Relaxed structures: Fm-3m LaP(100) on Cmc21 K2Se3(110)

8 cells of LaP(100) on 3 of K2Se3(110), with [01-3] along [1-1-2]; the film is strained by +4.3% and −4.3% in the plane and +0.3% along its normal. The learned potential PET-MAD placed the film on the substrate, for up to three pairs of terminations. DFT then relaxed up to 6 Å on each side of the interface, with the rest of the substrate held and the rest of the film rigid, and the same atoms of each slab alone.

The interface (48 K, 64 La, 64 P and 72 Se atoms), relaxed in r2SCAN+rVV10:
248
Lattice="6.4322 7.5783 0 -12.8645 7.5783 0 0 0 60.48" pbc="T T F"
Se -10.46 8.301 6.631
Se -4.027 8.301 6.631
Se 2.405 8.301 6.631
K -7.274 7.693 6.865
K -0.841 7.693 6.865
K 5.591 7.693 6.865
Se 1.256 2.325 7.939
Se -5.177 9.903 7.939
Se 1.256 9.903 7.939
Se -7.545 4.904 8.715
Se -1.113 4.904 8.715
Se -7.545 12.482 8.715
K -4.378 5.759 8.755
K 2.054 5.759 8.755
K -4.378 13.337 8.755
Se 0.538 1.137 9.882
K -2.639 2.065 9.895
Se -5.894 8.716 9.882
Se 0.538 8.716 9.882
K -9.071 9.643 9.895
K -2.639 9.643 9.895
Se -8.132 6.288 10.576
Se -1.699 6.288 10.576
Se 4.733 6.288 10.576
Se -3.255 4.923 11.798
Se 3.177 4.923 11.798
Se -3.255 12.501 11.798
K 0.003 3.771 11.879
K -6.429 11.349 11.879
K 0.004 11.349 11.879
K -11.476 7.56 12.899
K -5.044 7.56 12.899
K 1.389 7.56 12.899
Se -1.785 1.134 12.98
Se -8.217 8.712 12.98
Se -1.785 8.712 12.98
Se -3.319 2.54 14.168
Se -9.751 10.118 14.168
Se -3.319 10.118 14.168
Se -5.563 4.923 14.933
Se 0.87 4.923 14.933
K -8.824 5.898 14.851
K -2.391 5.898 14.851
K 4.041 5.898 14.851
Se -5.563 12.501 14.933
Se -10.43 8.712 15.986
Se -3.998 8.712 15.986
Se 2.435 8.712 15.986
K -0.737 2.109 16.069
K -7.169 9.687 16.069
K -0.737 9.687 16.069
Se -6.241 6.329 16.752
Se 0.191 6.329 16.752
Se -6.241 13.907 16.752
Se -7.775 4.923 17.94
Se -1.343 4.923 17.94
Se -7.775 12.501 17.94
K -4.517 3.771 18.021
K 1.916 3.771 18.021
K -4.517 11.349 18.021
K -9.564 7.56 19.04
K -3.132 7.56 19.04
K 3.301 7.56 19.04
Se 0.127 1.134 19.121
Se -6.305 8.712 19.121
Se 0.127 8.712 19.121
Se -1.407 2.54 20.309
Se -7.839 10.118 20.309
Se -1.407 10.118 20.309
K -6.912 5.898 20.992
K -0.479 5.898 20.992
K -6.912 13.476 20.992
Se -3.651 4.923 21.075
Se 2.782 4.923 21.075
Se -3.651 12.501 21.075
Se -8.518 8.712 22.128
Se -2.086 8.712 22.128
Se 4.347 8.712 22.128
K 1.175 2.109 22.21
K -5.257 9.687 22.21
K 1.175 9.687 22.21
Se -4.329 6.329 22.893
Se 2.103 6.329 22.893
Se -4.329 13.908 22.893
Se -5.863 4.923 24.081
Se 0.569 4.923 24.081
Se -5.863 12.501 24.081
K -2.605 3.771 24.162
K -9.037 11.349 24.162
K -2.605 11.349 24.162
K 5.256 7.534 25.177
K -7.676 7.559 25.188
K -1.147 7.612 25.16
Se -4.363 8.728 25.24
Se 2.039 8.72 25.205
Se -10.794 8.722 25.327
Se 0.54 2.519 26.538
Se -5.946 10.026 26.499
Se 0.542 10.145 26.464
K -4.944 6.006 26.933
Se -8.322 12.41 27.105
Se -8.185 4.882 27.22
K 1.421 6.027 27.178
K -5.035 13.324 27.163
Se -1.88 5.24 27.408
K -3.067 2.156 27.961
Se -0.101 0.992 28.302
Se -6.569 8.558 28.29
K -3.11 9.061 28.327
Se 0.151 8.886 28.448
K -9.791 9.326 28.54
Se 4.125 6.314 28.917
Se -8.981 5.804 29.268
Se -2.969 5.809 29.567
K -0.31 3.88 29.724
K -6.083 4.348 29.682
K -7.062 11.373 29.839
Se -4.012 11.669 30.12
Se 2.571 5.043 30.487
Se 2.658 9.624 30.988
La -1.756 5.483 32.747
La 2.303 7.172 32.734
P 0.992 4.305 32.81
P -4.543 6.304 32.772
La -7.308 7.249 32.835
P -10.1 8.216 32.777
La -3.289 9.242 32.764
P -6.147 10.113 32.807
La -4.838 12.942 32.831
La -0.053 1.455 32.86
P 5.232 6.29 32.887
P -0.538 8.188 32.891
La -8.975 11.059 32.906
P -2.821 2.543 32.998
La -5.699 3.39 33.011
P -1.93 12.031 32.959
P -0.086 1.556 35.789
La 1.093 4.413 35.804
P -1.721 5.342 35.781
La -4.505 6.318 35.796
La 5.126 6.294 35.812
P 2.311 7.224 35.802
P -7.317 7.273 35.8
La -10.132 8.186 35.817
La -0.506 8.171 35.819
P -3.32 9.152 35.765
La -6.112 10.102 35.801
P -8.961 11.04 35.823
La -2.104 11.988 35.844
P -4.9 12.932 35.829
La -2.906 2.49 35.875
P -5.693 3.442 35.885
La -0.093 1.561 38.84
P -2.908 2.508 38.84
La -5.722 3.455 38.84
P 1.113 4.402 38.84
La -1.701 5.35 38.84
P -4.516 6.297 38.84
P 5.133 6.297 38.84
La -7.33 7.244 38.84
La 2.319 7.244 38.84
P -10.144 8.192 38.84
P -0.495 8.192 38.84
La -3.31 9.139 38.84
P -6.124 10.086 38.84
La -8.938 11.034 38.84
P -2.104 11.981 38.84
La -4.918 12.928 38.84
P -0.093 1.561 41.873
La -2.908 2.508 41.873
P -5.722 3.455 41.873
La 1.113 4.402 41.873
P -1.701 5.35 41.873
La -4.516 6.297 41.873
La 5.133 6.297 41.873
P -7.33 7.244 41.873
P 2.319 7.244 41.873
La -10.144 8.192 41.873
La -0.495 8.192 41.873
P -3.31 9.139 41.873
La -6.124 10.086 41.873
P -8.938 11.034 41.873
La -2.104 11.981 41.873
P -4.918 12.928 41.873
La -0.093 1.561 44.906
P -2.908 2.508 44.906
La -5.722 3.455 44.906
P 1.113 4.402 44.906
La -1.701 5.35 44.906
P -4.516 6.297 44.906
P 5.133 6.297 44.906
La -7.33 7.244 44.906
La 2.319 7.244 44.906
P -10.144 8.192 44.906
P -0.495 8.192 44.906
La -3.31 9.139 44.906
P -6.124 10.086 44.906
La -8.938 11.034 44.906
P -2.104 11.981 44.906
La -4.918 12.928 44.906
P -0.093 1.561 47.939
La -2.908 2.508 47.939
P -5.722 3.455 47.939
La 1.113 4.402 47.939
P -1.701 5.35 47.939
La -4.516 6.297 47.939
La 5.133 6.297 47.939
P -7.33 7.244 47.939
P 2.319 7.244 47.939
La -10.144 8.192 47.939
La -0.495 8.192 47.939
P -3.31 9.139 47.939
La -6.124 10.086 47.939
P -8.938 11.034 47.939
La -2.104 11.981 47.939
P -4.918 12.928 47.939
La -0.091 1.569 50.919
P -2.911 2.508 50.948
La -5.719 3.463 50.919
P 1.109 4.402 50.948
La -1.699 5.358 50.919
P -4.519 6.297 50.948
P 5.129 6.297 50.948
La -7.327 7.253 50.919
La 2.321 7.252 50.919
P -10.147 8.191 50.948
P -0.499 8.191 50.948
La -3.307 9.147 50.919
P -6.127 10.086 50.948
La -8.935 11.042 50.919
P -2.107 11.98 50.948
La -4.915 12.936 50.919
P -0.095 1.564 53.914
La -2.909 2.514 53.856
P -5.723 3.459 53.914
La 1.111 4.408 53.856
P -1.703 5.353 53.914
La -4.517 6.303 53.856
La 5.132 6.303 53.856
P -7.331 7.248 53.914
P 2.317 7.248 53.914
La -10.145 8.197 53.856
La -0.497 8.197 53.856
P -3.311 9.142 53.914
La -6.125 10.092 53.856
P -8.939 11.037 53.914
La -2.105 11.986 53.856
P -4.919 12.932 53.914

The strained slab of Fm-3m LaP(100) alone (64 La and 64 P atoms), relaxed in r2SCAN+rVV10:
128
Lattice="6.4322 7.5783 0 -12.8645 7.5783 0 0 0 34.56" pbc="T T F"
P -2.931 2.505 6.744
P 1.089 4.4 6.744
P -4.539 6.295 6.744
P 5.109 6.295 6.744
P -10.168 8.189 6.744
P -0.519 8.189 6.744
P -6.147 10.084 6.744
P -2.127 11.979 6.744
La -0.117 1.559 6.768
La -5.745 3.454 6.768
La -1.724 5.349 6.769
La -7.353 7.243 6.768
La 2.296 7.244 6.768
La -3.333 9.137 6.768
La -8.961 11.033 6.768
La -4.941 12.927 6.768
P -0.117 1.558 9.71
La -2.931 2.506 9.711
P -5.745 3.453 9.71
La 1.09 4.401 9.711
P -1.725 5.347 9.71
La -4.539 6.295 9.711
La 5.11 6.295 9.711
P -7.353 7.242 9.71
P 2.295 7.242 9.71
La -10.167 8.19 9.711
La -0.519 8.19 9.711
P -3.333 9.136 9.71
La -6.147 10.084 9.711
P -8.961 11.031 9.71
La -2.127 11.979 9.711
P -4.941 12.925 9.71
La -0.117 1.556 12.734
P -2.931 2.503 12.734
La -5.745 3.45 12.734
P 1.089 4.398 12.734
La -1.725 5.345 12.734
P -4.539 6.292 12.734
P 5.11 6.292 12.734
La -7.353 7.239 12.734
La 2.296 7.239 12.734
P -10.167 8.187 12.734
P -0.519 8.187 12.734
La -3.333 9.134 12.734
P -6.147 10.081 12.734
La -8.961 11.029 12.734
P -2.127 11.976 12.734
La -4.941 12.923 12.734
P -0.117 1.556 15.767
La -2.931 2.503 15.767
P -5.745 3.45 15.767
La 1.089 4.398 15.767
P -1.725 5.345 15.767
La -4.539 6.292 15.767
La 5.11 6.292 15.767
P -7.353 7.239 15.767
P 2.296 7.239 15.767
La -10.167 8.187 15.767
La -0.519 8.187 15.767
P -3.333 9.134 15.767
La -6.147 10.081 15.767
P -8.961 11.029 15.767
La -2.127 11.976 15.767
P -4.941 12.923 15.767
La -0.117 1.556 18.8
P -2.931 2.503 18.8
La -5.745 3.45 18.8
P 1.089 4.398 18.8
La -1.725 5.345 18.8
P -4.539 6.292 18.8
P 5.11 6.292 18.8
La -7.353 7.239 18.8
La 2.296 7.239 18.8
P -10.167 8.187 18.8
P -0.519 8.187 18.8
La -3.333 9.134 18.8
P -6.147 10.081 18.8
La -8.961 11.029 18.8
P -2.127 11.976 18.8
La -4.941 12.923 18.8
P -0.117 1.556 21.833
La -2.931 2.503 21.833
P -5.745 3.45 21.833
La 1.089 4.398 21.833
P -1.725 5.345 21.833
La -4.539 6.292 21.833
La 5.11 6.292 21.833
P -7.353 7.239 21.833
P 2.296 7.239 21.833
La -10.167 8.187 21.833
La -0.519 8.187 21.833
P -3.333 9.134 21.833
La -6.147 10.081 21.833
P -8.961 11.029 21.833
La -2.127 11.976 21.833
P -4.941 12.923 21.833
La -0.114 1.564 24.813
P -2.934 2.503 24.842
La -5.742 3.458 24.813
P 1.086 4.397 24.842
La -1.722 5.353 24.813
P -4.542 6.292 24.842
P 5.106 6.292 24.842
La -7.351 7.248 24.813
La 2.298 7.248 24.813
P -10.171 8.187 24.842
P -0.522 8.187 24.842
La -3.33 9.142 24.813
P -6.151 10.081 24.842
La -8.959 11.037 24.813
P -2.13 11.976 24.842
La -4.938 12.931 24.813
P -0.118 1.559 27.808
La -2.932 2.509 27.751
P -5.746 3.454 27.808
La 1.088 4.404 27.751
P -1.726 5.348 27.808
La -4.54 6.298 27.751
La 5.108 6.298 27.751
P -7.354 7.243 27.808
P 2.294 7.243 27.808
La -10.168 8.193 27.751
La -0.52 8.193 27.751
P -3.334 9.138 27.808
La -6.148 10.087 27.751
P -8.962 11.032 27.808
La -2.128 11.982 27.751
P -4.942 12.927 27.808
